Relaxed surfaces of NiWO4 (P2/c)

Miller indices refer to the conventional cell with roughly a = 4.6 Å, b = 5.7 Å, c = 4.9 Å, beta = 90.0°. A slab's termination, or an adsorbate's site, needn't be the most stable one. Unless it was free, the lattice is the bulk crystal's, which may come from another functional.

A (001) slab (8 Ni, 32 O and 8 W atoms), relaxed in r2SCAN+U:
48
Lattice="5.6738 0 0 0 9.2212 0 0 0 25.2455" pbc="T T F"
O 5.322 0.03 7.666
O 5.338 4.646 7.664
O 2.872 3.493 8.134
O 2.85 8.106 8.131
W 4.216 4.399 8.928
W 4.2 9 8.928
Ni 1.814 2.386 9.085
Ni 1.801 6.997 9.089
O 3.516 1.342 9.541
O 3.52 5.959 9.536
O 0.715 1.166 9.896
O 0.706 5.772 9.898
O 5.001 3.581 10.402
O 4.998 8.194 10.403
O 2.113 3.505 10.693
O 2.109 8.113 10.691
W 0.964 0.161 11.38
Ni 3.706 2.288 11.368
W 0.966 4.769 11.384
Ni 3.707 6.898 11.368
O 5.04 0.981 12.248
O 2.154 1.219 12.189
O 2.153 5.832 12.188
O 5.04 5.591 12.25
O 0.623 3.639 13.016
O 0.622 8.25 13.016
O 3.509 3.397 13.077
O 3.508 8.011 13.076
Ni 1.955 2.332 13.897
W 4.695 4.46 13.884
Ni 1.955 6.943 13.896
W 4.698 9.07 13.883
O 3.552 1.115 14.573
O 3.548 5.725 14.572
O 0.662 1.039 14.864
O 0.661 5.651 14.862
O 4.951 3.455 15.369
O 4.952 8.066 15.369
O 2.144 3.277 15.726
O 2.146 7.886 15.725
Ni 3.853 2.234 16.179
Ni 3.85 6.848 16.18
W 1.454 0.225 16.337
W 1.452 4.839 16.337
O 2.799 1.127 17.132
O 2.797 5.741 17.134
O 0.328 4.589 17.599
O 0.334 9.195 17.601

A (001) slab with OH added as an adsorbate (1 H, 8 Ni, 33 O and 8 W atoms, net moment 1 μB), relaxed in r2SCAN+U with the first 14 atoms held:
50
Lattice="5.6738 0 0 0 9.2212 0 0 0 25.2455" pbc="T T F"
O 5.463 0.096 6.38
O 5.465 4.692 6.382
O 3.014 3.57 6.863
O 3.02 8.184 6.863
W 4.331 4.468 7.649
W 4.334 9.085 7.651
Ni 1.868 2.366 7.828
Ni 1.874 6.977 7.825
O 3.51 1.369 8.287
O 3.515 5.979 8.282
O 0.634 1.112 8.635
O 0.641 5.724 8.632
O 5.029 3.56 9.128
O 5.033 8.17 9.127
O 2.127 3.493 9.432
O 2.133 8.105 9.429
W 0.986 0.127 10.128
Ni 3.725 2.306 10.112
W 0.985 4.745 10.128
Ni 3.737 6.911 10.118
O 2.155 1.221 10.919
O 2.164 5.834 10.91
O 5.041 0.997 10.996
O 5.058 5.6 11.006
O 0.618 3.638 11.737
O 0.592 8.249 11.722
O 3.512 3.397 11.83
O 3.48 8.028 11.828
Ni 1.947 2.324 12.633
W 4.685 4.489 12.615
Ni 1.911 6.936 12.616
W 4.65 9.136 12.595
O 3.549 1.159 13.336
O 3.544 5.749 13.301
O 0.615 1.078 13.578
O 0.635 5.665 13.617
O 5.07 3.528 14.11
O 5.03 8.137 14.09
O 2.186 3.256 14.449
O 2.092 7.857 14.438
Ni 3.749 6.909 14.885
Ni 3.832 2.25 15.038
W 1.204 0.118 15.063
W 1.315 4.718 15.077
O 2.518 0.997 15.837
O 2.599 5.677 15.835
O 0.04 0.003 16.341
O 0.251 4.458 16.432
O 4.174 3.011 16.759
H 4.851 2.555 17.288

A (001) slab with OH added as an adsorbate (1 H, 8 Ni, 33 O and 8 W atoms, net moment 1 μB), relaxed in r2SCAN+U with the first 14 atoms held:
50
Lattice="5.6738 0 0 0 9.2212 0 0 0 25.2455" pbc="T T F"
O 5.463 0.096 6.38
O 5.465 4.692 6.382
O 3.014 3.57 6.863
O 3.02 8.184 6.863
W 4.331 4.468 7.649
W 4.334 9.085 7.651
Ni 1.868 2.366 7.828
Ni 1.874 6.977 7.825
O 3.51 1.369 8.287
O 3.515 5.979 8.282
O 0.634 1.112 8.635
O 0.641 5.724 8.632
O 5.029 3.56 9.128
O 5.033 8.17 9.127
O 2.126 3.493 9.433
O 2.134 8.104 9.43
W 0.987 0.126 10.127
Ni 3.724 2.308 10.111
W 0.983 4.747 10.128
Ni 3.736 6.909 10.12
O 2.155 1.221 10.918
O 2.163 5.834 10.913
O 5.04 0.996 10.994
O 5.059 5.6 11.008
O 0.618 3.637 11.738
O 0.59 8.248 11.72
O 3.514 3.397 11.83
O 3.476 8.028 11.829
Ni 1.948 2.326 12.631
W 4.686 4.487 12.621
Ni 1.907 6.937 12.619
W 4.648 9.137 12.59
O 3.549 1.158 13.337
O 3.541 5.747 13.303
O 0.618 1.078 13.567
O 0.63 5.663 13.623
O 5.068 3.522 14.112
O 5.032 8.139 14.086
O 2.188 3.258 14.447
O 2.081 7.852 14.448
Ni 3.749 6.914 14.88
Ni 3.83 2.245 15.042
W 1.193 0.124 15.06
W 1.324 4.72 15.081
O 2.508 1 15.834
O 2.611 5.675 15.838
O 0.011 0.041 16.324
O 0.264 4.452 16.436
O 4.164 3.018 16.756
H 4.903 2.624 17.249

A (001) slab (8 Ni, 32 O and 8 W atoms), relaxed in r2SCAN+U with the first 14 atoms held:
48
Lattice="5.6738 0 0 0 9.2212 0 0 0 25.2455" pbc="T T F"
O 5.463 0.096 6.38
O 5.465 4.692 6.382
O 3.014 3.57 6.863
O 3.02 8.184 6.863
W 4.331 4.468 7.649
W 4.334 9.085 7.651
Ni 1.868 2.366 7.828
Ni 1.874 6.977 7.825
O 3.51 1.369 8.287
O 3.515 5.979 8.282
O 0.634 1.112 8.635
O 0.641 5.724 8.632
O 5.029 3.56 9.128
O 5.033 8.17 9.127
O 2.122 3.492 9.435
O 2.128 8.102 9.432
W 0.983 0.131 10.127
Ni 3.728 2.303 10.116
W 0.979 4.747 10.129
Ni 3.732 6.909 10.116
O 2.156 1.221 10.914
O 2.157 5.833 10.916
O 5.05 0.99 11.001
O 5.051 5.6 11.002
O 0.606 3.637 11.742
O 0.606 8.245 11.736
O 3.501 3.404 11.827
O 3.498 8.014 11.826
Ni 1.927 2.327 12.624
W 4.678 4.489 12.618
Ni 1.926 6.934 12.626
W 4.674 9.106 12.608
O 3.531 1.133 13.308
O 3.535 5.746 13.309
O 0.623 1.067 13.607
O 0.626 5.672 13.618
O 5.013 3.507 14.11
O 5.028 8.127 14.103
O 2.15 3.261 14.452
O 2.141 7.867 14.456
Ni 3.779 2.252 14.919
Ni 3.787 6.879 14.912
W 1.305 0.149 15.087
W 1.336 4.767 15.094
O 2.616 1.056 15.873
O 2.648 5.671 15.883
O 0.208 4.525 16.364
O 0.17 9.151 16.357

A (001) slab with O added as an adsorbate (8 Ni, 33 O and 8 W atoms, net moment 2 μB), relaxed in r2SCAN+U with the first 14 atoms held:
49
Lattice="5.6738 0 0 0 9.2212 0 0 0 25.2455" pbc="T T F"
O 5.463 0.096 6.38
O 5.465 4.692 6.382
O 3.014 3.57 6.863
O 3.02 8.184 6.863
W 4.331 4.468 7.649
W 4.334 9.085 7.651
Ni 1.868 2.366 7.828
Ni 1.874 6.977 7.825
O 3.51 1.369 8.287
O 3.515 5.979 8.282
O 0.634 1.112 8.635
O 0.641 5.724 8.632
O 5.029 3.56 9.128
O 5.033 8.17 9.127
O 2.109 3.491 9.445
O 2.147 8.102 9.425
W 0.991 0.117 10.119
Ni 3.72 2.309 10.111
W 0.966 4.751 10.135
Ni 3.742 6.915 10.13
O 2.163 1.216 10.902
O 2.145 5.835 10.919
O 5.051 1.005 10.989
O 5.038 5.592 11.006
O 0.603 8.228 11.698
O 3.479 3.422 11.831
O 0.59 3.641 11.771
O 3.568 8.015 11.836
Ni 1.917 2.29 12.618
W 4.663 4.486 12.632
Ni 1.945 6.974 12.601
W 4.708 9.176 12.61
O 3.532 1.172 13.273
O 3.55 5.777 13.31
O 0.636 1.014 13.454
O 0.635 5.619 13.659
O 4.888 3.483 14.149
O 5.063 8.233 14.191
O 2.123 8.011 14.293
O 2.226 3.198 14.489
Ni 3.744 6.999 14.88
Ni 3.768 2.181 14.959
W 1.402 4.748 15.116
W 1.143 0.062 15.238
O 5.331 1.359 15.531
O 2.569 1.027 15.853
O 2.668 5.743 15.856
O 0.297 4.496 16.391
O 0.658 8.386 16.619

A (001) slab with O added as an adsorbate (8 Ni, 33 O and 8 W atoms), relaxed in r2SCAN+U with the first 14 atoms held:
49
Lattice="5.6738 0 0 0 9.2212 0 0 0 25.2455" pbc="T T F"
O 5.463 0.096 6.38
O 5.465 4.692 6.382
O 3.014 3.57 6.863
O 3.02 8.184 6.863
W 4.331 4.468 7.649
W 4.334 9.085 7.651
Ni 1.868 2.366 7.828
Ni 1.874 6.977 7.825
O 3.51 1.369 8.287
O 3.515 5.979 8.282
O 0.634 1.112 8.635
O 0.641 5.724 8.632
O 5.029 3.56 9.128
O 5.033 8.17 9.127
O 2.109 3.491 9.439
O 2.147 8.104 9.428
W 0.999 0.121 10.119
Ni 3.715 2.329 10.107
W 0.966 4.755 10.138
Ni 3.745 6.893 10.124
O 2.161 1.219 10.912
O 2.158 5.835 10.916
O 5.04 1.007 10.986
O 5.056 5.591 11.007
O 0.584 8.232 11.701
O 3.513 3.42 11.825
O 0.616 3.639 11.765
O 3.491 8.019 11.836
Ni 1.977 2.351 12.629
Ni 1.91 6.926 12.626
W 4.66 9.154 12.556
W 4.695 4.471 12.665
O 3.564 1.162 13.309
O 3.551 5.764 13.318
O 0.704 1.032 13.478
O 0.636 5.651 13.631
O 4.987 3.478 14.134
O 5.032 8.225 14.134
O 2.027 7.918 14.418
O 2.198 3.236 14.509
Ni 3.722 6.978 14.868
Ni 3.8 2.129 15.049
W 1.091 0.154 15.059
W 1.375 4.755 15.105
O 2.438 0.928 15.85
O 2.65 5.738 15.869
O 5.34 1.275 15.953
O 0.262 4.518 16.383
O 5.532 9.142 16.524

A (001) slab with O2H added as an adsorbate (1 H, 8 Ni, 34 O and 8 W atoms, net moment 1 μB), relaxed in r2SCAN+U with the first 14 atoms held:
51
Lattice="5.6738 0 0 0 9.2212 0 0 0 25.2455" pbc="T T F"
O 5.463 0.096 6.38
O 5.465 4.692 6.382
O 3.014 3.57 6.863
O 3.02 8.184 6.863
W 4.331 4.468 7.649
W 4.334 9.085 7.651
Ni 1.868 2.366 7.828
Ni 1.874 6.977 7.825
O 3.51 1.369 8.287
O 3.515 5.979 8.282
O 0.634 1.112 8.635
O 0.641 5.724 8.632
O 5.029 3.56 9.128
O 5.033 8.17 9.127
O 2.141 3.494 9.429
O 2.11 8.101 9.438
W 0.963 0.14 10.138
Ni 3.743 2.274 10.122
W 0.997 4.736 10.119
Ni 3.713 6.937 10.108
O 2.158 1.22 10.912
O 2.155 5.831 10.924
O 5.056 0.974 11.009
O 5.034 5.608 10.989
O 0.586 3.631 11.706
O 3.465 3.403 11.827
O 3.522 8.014 11.83
O 0.622 8.241 11.766
Ni 1.904 2.303 12.617
W 4.64 4.524 12.551
Ni 1.977 6.963 12.646
W 4.707 9.064 12.674
O 3.546 1.13 13.318
O 3.559 5.751 13.335
O 0.659 5.685 13.539
O 0.655 1.021 13.624
O 5.062 3.545 14.07
O 4.979 8.073 14.139
O 2.039 3.213 14.472
O 2.193 7.855 14.511
Ni 3.786 2.329 14.874
W 1.121 4.714 15.028
W 1.46 0.193 15.106
Ni 3.796 6.775 15.085
O 2.444 5.536 15.824
O 2.771 1.093 15.91
O 5.529 4.796 16.267
O 0.336 9.198 16.373
O 4.053 7.422 16.948
H 5.016 5.825 17.264
O 4.649 6.62 17.808

A (001) slab with O2H added as an adsorbate (1 H, 8 Ni, 34 O and 8 W atoms, net moment 1 μB), relaxed in r2SCAN+U with the first 14 atoms held:
51
Lattice="5.6738 0 0 0 9.2212 0 0 0 25.2455" pbc="T T F"
O 5.463 0.096 6.38
O 5.465 4.692 6.382
O 3.014 3.57 6.863
O 3.02 8.184 6.863
W 4.331 4.468 7.649
W 4.334 9.085 7.651
Ni 1.868 2.366 7.828
Ni 1.874 6.977 7.825
O 3.51 1.369 8.287
O 3.515 5.979 8.282
O 0.634 1.112 8.635
O 0.641 5.724 8.632
O 5.029 3.56 9.128
O 5.033 8.17 9.127
O 2.143 3.495 9.43
O 2.106 8.1 9.439
W 0.96 0.142 10.139
Ni 3.744 2.276 10.122
W 1 4.738 10.119
Ni 3.714 6.939 10.108
O 2.158 1.222 10.91
O 2.158 5.832 10.925
O 5.053 0.976 11.003
O 5.04 5.613 10.992
O 0.591 3.633 11.709
O 3.474 3.411 11.834
O 3.521 8.019 11.823
O 0.619 8.243 11.768
Ni 1.909 2.3 12.613
W 4.653 4.528 12.556
Ni 1.978 6.969 12.644
W 4.707 9.063 12.675
O 3.547 1.133 13.31
O 3.572 5.767 13.334
O 0.672 5.681 13.548
O 0.645 1.029 13.621
O 5.077 3.562 14.082
O 4.939 8.065 14.139
O 2.069 3.203 14.465
O 2.148 7.869 14.488
Ni 3.817 2.317 14.871
W 1.175 4.709 15.026
W 1.473 0.213 15.102
Ni 3.835 6.745 15.052
O 2.522 5.537 15.79
O 2.806 1.086 15.908
O 5.642 4.737 16.317
O 0.348 9.217 16.369
O 4.099 7.41 16.863
H 5.065 5.814 17.218
O 4.691 6.624 17.734

A (001) slab with O2H added as an adsorbate (1 H, 8 Ni, 34 O and 8 W atoms, net moment 1 μB), relaxed in r2SCAN+U with the first 14 atoms held:
51
Lattice="5.6738 0 0 0 9.2212 0 0 0 25.2455" pbc="T T F"
O 5.463 0.096 6.38
O 5.465 4.692 6.382
O 3.014 3.57 6.863
O 3.02 8.184 6.863
W 4.331 4.468 7.649
W 4.334 9.085 7.651
Ni 1.868 2.366 7.828
Ni 1.874 6.977 7.825
O 3.51 1.369 8.287
O 3.515 5.979 8.282
O 0.634 1.112 8.635
O 0.641 5.724 8.632
O 5.029 3.56 9.128
O 5.033 8.17 9.127
O 2.144 3.494 9.427
O 2.105 8.103 9.441
W 0.96 0.148 10.144
Ni 3.746 2.264 10.124
W 1.002 4.735 10.115
Ni 3.711 6.948 10.102
O 2.159 1.224 10.92
O 2.16 5.829 10.92
O 5.061 0.974 11.016
O 5.024 5.606 10.976
O 0.573 3.625 11.696
O 3.439 3.399 11.827
O 3.552 8.019 11.825
O 0.638 8.249 11.78
W 4.623 4.522 12.522
Ni 1.884 2.303 12.633
Ni 2.027 6.987 12.635
W 4.728 9.056 12.706
O 3.555 1.128 13.333
O 3.583 5.747 13.35
O 0.711 5.704 13.455
O 0.66 1.005 13.65
O 5.057 3.565 14.065
O 4.982 8.042 14.149
O 1.978 3.263 14.475
O 2.255 7.857 14.51
Ni 3.728 2.385 14.854
W 1.037 4.791 14.981
W 1.496 0.172 15.117
Ni 3.84 6.695 15.166
O 2.344 5.554 15.848
O 2.768 1.131 15.921
O 5.31 5.17 16.057
O 0.395 9.11 16.389
O 3.944 7.495 16.994
H 5.015 6.024 17.317
O 4.616 6.783 17.873

A (001) slab with O2H added as an adsorbate (1 H, 8 Ni, 34 O and 8 W atoms, net moment 1 μB), relaxed in r2SCAN+U with the first 14 atoms held:
51
Lattice="5.6738 0 0 0 9.2212 0 0 0 25.2455" pbc="T T F"
O 5.463 0.096 6.38
O 5.465 4.692 6.382
O 3.014 3.57 6.863
O 3.02 8.184 6.863
W 4.331 4.468 7.649
W 4.334 9.085 7.651
Ni 1.868 2.366 7.828
Ni 1.874 6.977 7.825
O 3.51 1.369 8.287
O 3.515 5.979 8.282
O 0.634 1.112 8.635
O 0.641 5.724 8.632
O 5.029 3.56 9.128
O 5.033 8.17 9.127
O 2.141 3.495 9.429
O 2.11 8.1 9.438
W 0.964 0.142 10.138
Ni 3.745 2.276 10.121
W 0.999 4.738 10.119
Ni 3.714 6.937 10.109
O 2.161 1.221 10.912
O 2.156 5.832 10.925
O 5.058 0.976 11.007
O 5.036 5.61 10.989
O 0.588 3.635 11.708
O 3.468 3.407 11.828
O 3.52 8.014 11.831
O 0.621 8.242 11.766
Ni 1.908 2.306 12.615
W 4.643 4.526 12.553
Ni 1.974 6.962 12.646
W 4.706 9.064 12.672
O 3.549 1.132 13.317
O 3.559 5.753 13.336
O 0.655 5.685 13.549
O 0.661 1.026 13.621
O 5.066 3.545 14.069
O 4.976 8.079 14.138
O 2.048 3.215 14.474
O 2.191 7.859 14.509
Ni 3.796 2.328 14.875
W 1.124 4.706 15.034
W 1.466 0.201 15.103
Ni 3.784 6.777 15.078
O 2.441 5.543 15.829
O 2.783 1.093 15.909
O 5.545 4.747 16.286
O 0.34 9.212 16.369
O 4.117 7.403 16.951
H 4.965 5.748 17.28
O 4.555 6.52 17.823

A (001) slab (8 Ni, 32 O and 8 W atoms), relaxed in r2SCAN+U with the first 14 atoms held:
48
Lattice="5.6738 0 0 0 9.2212 0 0 0 25.2455" pbc="T T F"
O 5.463 0.096 6.38
O 5.465 4.692 6.382
O 3.014 3.57 6.863
O 3.02 8.184 6.863
W 4.331 4.468 7.649
W 4.334 9.085 7.651
Ni 1.868 2.366 7.828
Ni 1.874 6.977 7.825
O 3.51 1.369 8.287
O 3.515 5.979 8.282
O 0.634 1.112 8.635
O 0.641 5.724 8.632
O 5.029 3.56 9.128
O 5.033 8.17 9.127
O 2.139 3.491 9.427
O 2.108 8.106 9.441
W 0.965 0.149 10.146
Ni 3.739 2.265 10.124
W 0.998 4.737 10.114
Ni 3.719 6.944 10.101
O 2.155 1.226 10.931
O 2.163 5.828 10.909
O 5.06 0.978 11.022
O 5.027 5.595 10.97
O 0.574 3.616 11.702
O 3.436 3.389 11.829
O 3.557 8.028 11.819
O 0.639 8.255 11.776
W 4.632 4.498 12.523
Ni 2.036 6.992 12.614
Ni 1.875 2.311 12.658
W 4.724 9.07 12.703
O 3.558 1.135 13.347
O 3.587 5.747 13.318
O 0.732 5.708 13.421
O 0.651 1.002 13.664
O 5.034 3.575 14.083
O 5 8.038 14.141
O 1.951 3.3 14.504
O 2.292 7.861 14.494
Ni 3.678 2.398 14.874
W 1.033 4.871 14.991
W 1.46 0.129 15.124
Ni 3.881 6.644 15.09
O 2.708 1.121 15.924
O 5.276 5.35 15.948
O 2.354 5.637 15.854
O 0.37 9.008 16.397

A (001) slab with OH added as an adsorbate (1 H, 8 Ni, 33 O and 8 W atoms, net moment 1 μB), relaxed in r2SCAN+U with the first 14 atoms held:
50
Lattice="5.6738 0 0 0 9.2212 0 0 0 25.2455" pbc="T T F"
O 5.463 0.096 6.38
O 5.465 4.692 6.382
O 3.014 3.57 6.863
O 3.02 8.184 6.863
W 4.331 4.468 7.649
W 4.334 9.085 7.651
Ni 1.868 2.366 7.828
Ni 1.874 6.977 7.825
O 3.51 1.369 8.287
O 3.515 5.979 8.282
O 0.634 1.112 8.635
O 0.641 5.724 8.632
O 5.029 3.56 9.128
O 5.033 8.17 9.127
O 2.128 3.487 9.431
O 2.13 8.107 9.436
W 0.981 0.133 10.129
Ni 3.723 2.304 10.121
W 0.984 4.738 10.126
Ni 3.737 6.916 10.114
O 2.152 1.22 10.926
O 2.163 5.831 10.9
O 5.047 1.001 11.01
O 5.051 5.602 10.989
O 0.602 3.634 11.733
O 0.588 8.244 11.725
O 3.483 3.407 11.832
O 3.533 8.023 11.833
W 4.661 4.51 12.594
Ni 1.916 6.963 12.58
W 4.681 9.141 12.623
Ni 1.938 2.313 12.663
O 3.569 1.18 13.303
O 3.531 5.771 13.284
O 0.674 0.981 13.556
O 0.62 5.697 13.553
O 5.05 3.568 14.104
O 5.004 8.195 14.205
O 2.08 8.014 14.279
O 2.153 3.248 14.522
Ni 3.661 6.953 14.847
Ni 3.818 2.217 14.993
W 1.221 4.751 15.041
W 1.123 0.059 15.232
O 5.365 1.298 15.654
O 2.487 5.769 15.772
O 2.472 0.956 15.876
O 0.083 4.718 16.34
O 0.693 8.197 16.701
H 0.466 7.264 16.791

A (001) slab with OH added as an adsorbate (1 H, 8 Ni, 33 O and 8 W atoms, net moment 1 μB), relaxed in r2SCAN+U with the first 14 atoms held:
50
Lattice="5.6738 0 0 0 9.2212 0 0 0 25.2455" pbc="T T F"
O 5.463 0.096 6.38
O 5.465 4.692 6.382
O 3.014 3.57 6.863
O 3.02 8.184 6.863
W 4.331 4.468 7.649
W 4.334 9.085 7.651
Ni 1.868 2.366 7.828
Ni 1.874 6.977 7.825
O 3.51 1.369 8.287
O 3.515 5.979 8.282
O 0.634 1.112 8.635
O 0.641 5.724 8.632
O 5.029 3.56 9.128
O 5.033 8.17 9.127
O 2.122 3.493 9.438
O 2.156 8.109 9.422
W 0.996 0.117 10.118
Ni 3.721 2.314 10.118
W 0.975 4.738 10.133
Ni 3.738 6.921 10.124
O 2.159 1.214 10.916
O 2.146 5.841 10.914
O 5.054 1.023 10.996
O 5.03 5.594 11
O 0.592 3.645 11.748
O 0.566 8.212 11.658
O 3.478 3.422 11.84
O 3.54 8.032 11.844
W 4.643 4.529 12.615
Ni 1.895 6.998 12.573
W 4.691 9.194 12.597
Ni 1.942 2.301 12.65
O 3.577 1.201 13.279
O 3.514 5.788 13.322
O 0.721 0.923 13.474
O 0.563 5.721 13.551
O 5.051 3.563 14.128
O 2.056 8.073 14.232
O 4.981 8.262 14.223
O 2.194 3.331 14.489
Ni 3.596 7.076 14.83
W 1.19 4.765 15.024
Ni 3.754 2.263 15.083
W 0.866 0.259 15.305
O 2.364 5.952 15.747
O 2.332 1.086 15.815
O 5.216 1.297 15.864
O 0.148 4.579 16.373
H 1.255 7.276 16.554
O 0.724 8.091 16.567

A (001) slab with OH added as an adsorbate (1 H, 8 Ni, 33 O and 8 W atoms, net moment 1 μB), relaxed in r2SCAN+U with the first 14 atoms held:
50
Lattice="5.6738 0 0 0 9.2212 0 0 0 25.2455" pbc="T T F"
O 5.463 0.096 6.38
O 5.465 4.692 6.382
O 3.014 3.57 6.863
O 3.02 8.184 6.863
W 4.331 4.468 7.649
W 4.334 9.085 7.651
Ni 1.868 2.366 7.828
Ni 1.874 6.977 7.825
O 3.51 1.369 8.287
O 3.515 5.979 8.282
O 0.634 1.112 8.635
O 0.641 5.724 8.632
O 5.029 3.56 9.128
O 5.033 8.17 9.127
O 2.128 3.488 9.43
O 2.128 8.107 9.434
W 0.984 0.135 10.127
Ni 3.725 2.308 10.12
W 0.984 4.738 10.128
Ni 3.737 6.909 10.111
O 2.154 1.223 10.926
O 2.164 5.829 10.904
O 5.046 0.998 11.001
O 5.054 5.602 10.998
O 0.61 3.635 11.735
O 0.589 8.246 11.726
O 3.493 3.411 11.834
O 3.516 8.013 11.82
W 4.67 4.511 12.611
Ni 1.909 6.947 12.592
W 4.664 9.128 12.604
Ni 1.954 2.322 12.659
O 3.57 1.178 13.298
O 3.53 5.76 13.311
O 0.687 0.988 13.537
O 0.613 5.681 13.58
O 5.066 3.544 14.098
O 5.007 8.193 14.168
O 2.092 8.013 14.268
O 2.197 3.249 14.533
Ni 3.678 6.963 14.865
Ni 3.85 2.185 15.002
W 1.245 4.726 15.064
W 1.138 0.046 15.245
O 5.412 1.26 15.626
O 2.458 5.813 15.817
O 2.514 0.903 15.895
O 0.138 4.554 16.367
O 0.602 8.098 16.627
H 1.137 7.316 16.831

A (001) slab with O added as an adsorbate (8 Ni, 33 O and 8 W atoms), relaxed in r2SCAN+U with the first 14 atoms held:
49
Lattice="5.6738 0 0 0 9.2212 0 0 0 25.2455" pbc="T T F"
O 5.463 0.096 6.38
O 5.465 4.692 6.382
O 3.014 3.57 6.863
O 3.02 8.184 6.863
W 4.331 4.468 7.649
W 4.334 9.085 7.651
Ni 1.868 2.366 7.828
Ni 1.874 6.977 7.825
O 3.51 1.369 8.287
O 3.515 5.979 8.282
O 0.634 1.112 8.635
O 0.641 5.724 8.632
O 5.029 3.56 9.128
O 5.033 8.17 9.127
O 2.118 3.492 9.441
O 2.149 8.107 9.423
W 0.991 0.116 10.122
Ni 3.713 2.31 10.119
W 0.972 4.746 10.131
Ni 3.742 6.921 10.123
O 2.154 1.216 10.919
O 2.15 5.838 10.916
O 5.044 1.009 10.993
O 5.04 5.59 10.995
O 0.591 3.629 11.749
O 0.585 8.22 11.679
O 3.47 3.412 11.85
O 3.549 8.028 11.826
W 4.664 4.492 12.613
Ni 1.939 6.988 12.576
W 4.696 9.19 12.613
Ni 1.906 2.27 12.665
O 3.551 1.186 13.303
O 3.547 5.78 13.324
O 0.645 0.923 13.486
O 0.633 5.703 13.561
O 5.039 3.567 14.124
O 2.145 7.999 14.248
O 4.971 8.173 14.182
O 2.164 3.254 14.517
Ni 3.666 7 14.844
Ni 3.797 2.177 15.023
W 1.287 4.773 15.034
W 1.109 0.044 15.319
O 5.389 1.32 15.672
O 2.552 5.844 15.765
O 2.52 0.912 15.926
O 0.219 4.606 16.363
O 0.61 8.227 16.601

A (001) slab with O added as an adsorbate (8 Ni, 33 O and 8 W atoms), relaxed in r2SCAN+U with the first 14 atoms held:
49
Lattice="5.6738 0 0 0 9.2212 0 0 0 25.2455" pbc="T T F"
O 5.463 0.096 6.38
O 5.465 4.692 6.382
O 3.014 3.57 6.863
O 3.02 8.184 6.863
W 4.331 4.468 7.649
W 4.334 9.085 7.651
Ni 1.868 2.366 7.828
Ni 1.874 6.977 7.825
O 3.51 1.369 8.287
O 3.515 5.979 8.282
O 0.634 1.112 8.635
O 0.641 5.724 8.632
O 5.029 3.56 9.128
O 5.033 8.17 9.127
O 2.101 3.492 9.442
O 2.169 8.109 9.417
W 1.011 0.105 10.112
Ni 3.694 2.338 10.113
W 0.958 4.756 10.139
Ni 3.751 6.897 10.124
O 2.149 1.22 10.922
O 2.15 5.836 10.915
O 5.043 1.042 10.985
O 5.038 5.582 10.998
O 0.595 8.248 11.676
O 3.461 3.413 11.85
O 0.584 3.635 11.77
O 3.54 8.026 11.818
W 4.663 0.005 12.541
W 4.661 4.468 12.649
Ni 1.966 6.945 12.613
Ni 1.855 2.297 12.664
O 3.49 1.152 13.31
O 3.569 5.775 13.324
O 0.549 0.972 13.574
O 0.646 5.68 13.632
O 4.918 3.483 14.141
O 5.091 8.191 14.08
O 2.274 7.94 14.364
O 2.084 3.255 14.489
Ni 3.662 2.232 14.934
Ni 3.892 6.915 14.949
W 1.363 4.819 15.124
W 1.013 9.042 15.109
O 2.6 0.853 15.912
O 2.698 5.71 15.884
O 1.268 1.338 16.277
O 0.233 8.051 16.297
O 0.208 4.617 16.369

A (001) slab with O added as an adsorbate (8 Ni, 33 O and 8 W atoms), relaxed in r2SCAN+U with the first 14 atoms held:
49
Lattice="5.6738 0 0 0 9.2212 0 0 0 25.2455" pbc="T T F"
O 5.463 0.096 6.38
O 5.465 4.692 6.382
O 3.014 3.57 6.863
O 3.02 8.184 6.863
W 4.331 4.468 7.649
W 4.334 9.085 7.651
Ni 1.868 2.366 7.828
Ni 1.874 6.977 7.825
O 3.51 1.369 8.287
O 3.515 5.979 8.282
O 0.634 1.112 8.635
O 0.641 5.724 8.632
O 5.029 3.56 9.128
O 5.033 8.17 9.127
O 2.111 3.492 9.444
O 2.144 8.102 9.426
W 0.99 0.121 10.12
Ni 3.722 2.307 10.113
W 0.968 4.75 10.134
Ni 3.739 6.915 10.126
O 2.162 1.218 10.903
O 2.147 5.834 10.92
O 5.05 1 10.986
O 5.038 5.592 11.006
O 0.601 8.224 11.695
O 3.479 3.424 11.832
O 0.592 3.642 11.772
O 3.563 8.013 11.833
Ni 1.92 2.299 12.628
W 4.664 4.49 12.63
Ni 1.937 6.971 12.605
W 4.708 9.163 12.609
O 3.545 1.173 13.272
O 3.555 5.777 13.317
O 0.665 0.997 13.433
O 0.642 5.61 13.659
O 4.889 3.481 14.145
O 5.066 8.232 14.19
O 2.125 8.018 14.288
O 2.24 3.195 14.501
Ni 3.733 7.011 14.88
Ni 3.788 2.174 14.957
W 1.407 4.745 15.119
W 1.154 0.072 15.252
O 5.369 1.367 15.5
O 2.605 1.02 15.853
O 2.662 5.749 15.86
O 0.3 4.489 16.388
O 0.69 8.381 16.627

A (001) slab with O2H added as an adsorbate (1 H, 8 Ni, 34 O and 8 W atoms, net moment 1 μB), relaxed in r2SCAN+U with the first 14 atoms held:
51
Lattice="5.6738 0 0 0 9.2212 0 0 0 25.2455" pbc="T T F"
O 5.463 0.096 6.38
O 5.465 4.692 6.382
O 3.014 3.57 6.863
O 3.02 8.184 6.863
W 4.331 4.468 7.649
W 4.334 9.085 7.651
Ni 1.868 2.366 7.828
Ni 1.874 6.977 7.825
O 3.51 1.369 8.287
O 3.515 5.979 8.282
O 0.634 1.112 8.635
O 0.641 5.724 8.632
O 5.029 3.56 9.128
O 5.033 8.17 9.127
O 2.141 3.495 9.425
O 2.116 8.101 9.44
W 0.97 0.137 10.133
Ni 3.742 2.292 10.12
W 0.997 4.737 10.123
Ni 3.719 6.923 10.111
O 2.158 1.22 10.909
O 2.16 5.833 10.921
O 5.053 0.975 11.009
O 5.048 5.621 10.994
O 0.601 3.642 11.706
O 3.495 3.422 11.81
O 3.496 7.999 11.848
O 0.608 8.241 11.761
Ni 1.937 2.335 12.6
W 4.655 4.544 12.579
Ni 1.918 6.923 12.648
W 4.682 9.07 12.638
O 3.563 1.145 13.291
O 3.524 5.751 13.337
O 0.672 1.056 13.624
O 0.591 5.678 13.593
O 5.074 3.515 14.045
O 5.002 8.143 14.16
O 2.14 3.232 14.419
O 2.111 7.877 14.48
Ni 3.819 2.314 14.872
Ni 3.728 6.831 15.034
W 1.363 0.184 15.097
W 1.191 4.669 15.064
O 2.705 1.069 15.83
O 2.468 5.588 15.855
O 0.059 4.411 16.34
O 0.237 0.085 16.436
O 4.082 7.755 16.768
H 4.872 8.465 16.8
O 3.125 8.037 17.631
